Relaxed structures from a DFT study of Ni on B's site in BN (F-43m)

They can include metastable forms and reference structures, such as a clean host or a free molecule. Learned potentials proposed many of the starting structures, and made any amorphous part.

A periodic cell (B127N128Ni, charge -1, net moment 2 μB), relaxed in r2SCAN:
256
Lattice="-7.2192 7.2192 7.2192 7.2192 -7.2192 7.2192 7.2192 7.2192 -7.2192" pbc="T T T"
Ni 7.176 7.261 -7.177
B 5.381 7.259 -5.381
N 4.516 4.517 -4.517
N 8.129 4.481 -4.482
N 6.319 6.323 -4.509
N 4.465 8.132 -4.466
B 3.616 3.617 -3.617
B 7.225 3.6 -3.6
B 5.419 5.421 -3.614
B 3.592 7.228 -3.592
N 4.521 2.714 -2.715
N 8.122 2.698 -2.699
N 2.713 4.521 -2.714
N 6.319 4.513 -2.706
N 4.51 6.32 -2.704
N 2.692 8.123 -2.693
B 7.22 1.802 -1.802
B 10.833 1.799 -1.797
B 1.813 3.62 -1.814
B 5.419 3.614 -1.808
B 9.025 3.605 -1.8
B 3.613 5.419 -1.807
B 7.22 5.415 -1.806
B 1.798 7.221 -1.799
B 5.413 7.221 -1.805
B 3.602 9.027 -1.797
B 1.798 10.831 -1.799
N 4.515 0.905 -0.906
N 8.121 0.901 -0.9
N 11.727 0.899 -0.896
N 2.737 2.737 -0.911
N 6.317 2.707 -0.903
N 9.923 2.708 -0.899
N 0.904 4.514 -0.904
N 4.52 4.52 -0.904
N 8.12 4.512 -0.901
N 2.706 6.317 -0.901
N 6.317 6.319 -0.902
N 0.898 8.121 -0.899
N 4.511 8.121 -0.9
N 2.706 9.923 -0.898
N 0.901 11.722 -0.902
B 7.218 0 0.001
B 10.831 0.001 0.001
B 1.824 1.819 -0.031
B 5.413 1.804 -0.003
B 9.023 1.805 0.003
B -0.002 3.606 0.002
B 3.618 3.619 -0.007
B 7.218 3.609 0
B 1.803 5.413 -0.002
B 5.416 5.417 -0.002
B -0.001 7.219 0.001
B 3.609 7.218 0.001
B 1.804 9.024 0.003
B 0.001 10.831 -0.002
N 4.515 -0.906 0.905
N 8.121 -0.901 0.901
N 11.727 -0.896 0.9
N 2.71 0.897 0.898
N 6.316 0.9 0.9
N 9.921 0.906 0.907
N 0.895 2.71 0.9
N 4.512 2.706 0.898
N 8.118 2.707 0.902
N -0.907 4.516 0.907
N 2.705 4.513 0.899
N 6.315 4.511 0.901
N 0.899 6.317 0.901
N 4.511 6.316 0.901
N -0.901 8.121 0.9
N 2.707 8.119 0.903
N 0.905 9.923 0.905
N -0.898 11.727 0.898
N -1.081 1.08 1.08
B 7.22 -1.802 1.802
B 10.833 -1.798 1.799
B 1.824 -0.032 1.819
B 5.413 -0.003 1.804
B 9.023 0.002 1.806
B -0.041 1.837 1.838
B 3.604 1.798 1.798
B 7.216 1.801 1.801
B 10.81 1.819 1.819
B -1.82 3.627 1.819
B 1.797 3.604 1.799
B 5.41 3.604 1.799
B 9.015 3.616 1.808
B -0.003 5.414 1.806
B 3.604 5.411 1.8
B 7.216 5.414 1.805
B -1.802 7.221 1.801
B 1.801 7.217 1.802
B 5.414 7.216 1.806
B 0.002 9.025 1.804
B 3.614 9.018 1.808
B -1.799 10.834 1.798
B 1.816 10.817 1.813
B 0.031 12.613 1.819
N 4.521 -2.715 2.715
N 8.122 -2.699 2.699
N 2.737 -0.911 2.737
N 6.317 -0.903 2.708
N 9.923 -0.899 2.708
N 0.895 0.9 2.711
N 4.512 0.898 2.706
N 8.118 0.902 2.708
N 2.701 2.702 2.702
N 6.314 2.696 2.696
N 9.911 2.716 2.717
N -2.717 4.526 2.717
N 0.898 4.515 2.708
N 4.504 4.504 2.697
N 8.116 4.512 2.705
N -0.903 6.319 2.708
N 2.698 6.315 2.699
N 6.313 6.313 2.704
N -2.697 8.124 2.696
N 0.902 8.12 2.708
N 4.512 8.117 2.707
N -0.899 9.925 2.706
N 2.714 9.916 2.715
N -0.914 2.753 2.754
B 3.616 -3.617 3.617
B 7.225 -3.601 3.6
B 1.813 -1.814 3.621
B 5.419 -1.808 3.615
B 9.025 -1.8 3.605
B -0.002 0.001 3.607
B 3.618 -0.007 3.619
B 7.218 -0.001 3.61
B -1.82 1.819 3.628
B 1.797 1.799 3.605
B 5.41 1.798 3.604
B 9.015 1.807 3.616
B -3.619 3.618 3.619
B -0.009 3.626 3.627
B 3.601 3.602 3.602
B 7.211 3.597 3.597
B -1.808 5.422 3.616
B 1.799 5.412 3.605
B 5.405 5.402 3.598
B -3.598 7.226 3.597
B 0 7.219 3.61
B 3.599 7.212 3.6
B -1.8 9.027 3.604
B 1.807 9.018 3.615
N 4.516 -4.517 4.518
N 8.129 -4.483 4.482
N 2.713 -2.714 4.522
N 6.319 -2.707 4.513
N 0.904 -0.905 4.515
N 4.52 -0.904 4.521
N 8.12 -0.902 4.513
N -0.907 0.906 4.517
N 2.705 0.899 4.513
N 6.315 0.9 4.512
N -2.717 2.716 4.526
N 0.898 2.708 4.515
N 4.504 2.696 4.505
N 8.116 2.704 4.512
N -4.517 4.516 4.517
N -0.905 4.526 4.526
N 2.697 4.505 4.506
N 6.31 4.475 4.476
N -2.705 6.321 4.512
N 0.901 6.317 4.513
N 4.481 6.308 4.482
N -4.477 8.127 4.476
N -0.901 8.122 4.512
N 2.705 8.118 4.513
B 5.419 -3.615 5.422
B 3.613 -1.807 5.42
B 7.22 -1.806 5.415
B 1.803 -0.002 5.414
B 5.416 -0.002 5.418
B -0.003 1.805 5.414
B 3.604 1.799 5.411
B 7.216 1.805 5.415
B -1.808 3.616 5.423
B 1.799 3.605 5.413
B 5.405 3.597 5.403
B -3.613 5.42 5.42
B -0.003 5.42 5.42
B 3.598 5.405 5.405
B 7.196 5.391 5.392
B -5.393 7.241 5.392
B -1.806 7.222 5.415
B 1.805 7.217 5.415
B 5.399 7.187 5.394
B -3.599 9.032 5.403
N 6.204 6.178 6.178
N -6.18 8.233 6.179
N 6.319 -4.509 6.323
N 4.51 -2.705 6.32
N 2.706 -0.902 6.318
N 6.317 -0.903 6.319
N 0.899 0.901 6.317
N 4.511 0.901 6.316
N -0.903 2.707 6.319
N 2.698 2.698 6.315
N 6.313 2.703 6.314
N -2.705 4.512 6.322
N 0.901 4.512 6.318
N 4.481 4.481 6.309
N -4.504 6.317 6.317
N -0.903 6.32 6.32
N 2.704 6.314 6.315
B 3.592 -3.593 7.228
B 1.798 -1.8 7.221
B 5.413 -1.805 7.222
B -0.001 0 7.219
B 3.609 0 7.219
B -1.802 1.801 7.222
B 1.801 1.802 7.217
B 5.414 1.805 7.217
B -3.598 3.597 7.227
B 0 3.609 7.22
B 3.599 3.6 7.212
B -5.393 5.391 7.241
B -1.806 5.414 7.222
B 1.805 5.415 7.218
B 5.399 5.394 7.188
B -3.613 7.217 7.217
B 5.381 -5.382 7.259
N 4.465 -4.466 8.132
N 2.692 -2.693 8.123
N 0.898 -0.899 8.121
N 4.511 -0.9 8.122
N -0.901 0.9 8.122
N 2.707 0.903 8.12
N -2.697 2.696 8.124
N 0.902 2.707 8.121
N 4.512 2.706 8.118
N -4.477 4.476 8.128
N -0.901 4.511 8.123
N 2.706 4.513 8.118
N -6.18 6.178 8.234
B 3.602 -1.797 9.027
B 1.804 0.002 9.025
B 0.002 1.804 9.025
B 3.614 1.808 9.018
B -1.8 3.604 9.027
B 1.807 3.614 9.019
B -3.599 5.402 9.032
N 2.706 -0.898 9.924
N 0.905 0.905 9.923
N -0.899 2.706 9.926
N 2.714 2.714 9.916
B 1.798 -1.8 10.831
B 0.001 -0.003 10.831
B -1.799 1.798 10.834
B 1.816 1.813 10.817
N 0.901 -0.903 11.723
N -0.898 0.897 11.728
B 0.031 1.819 12.614
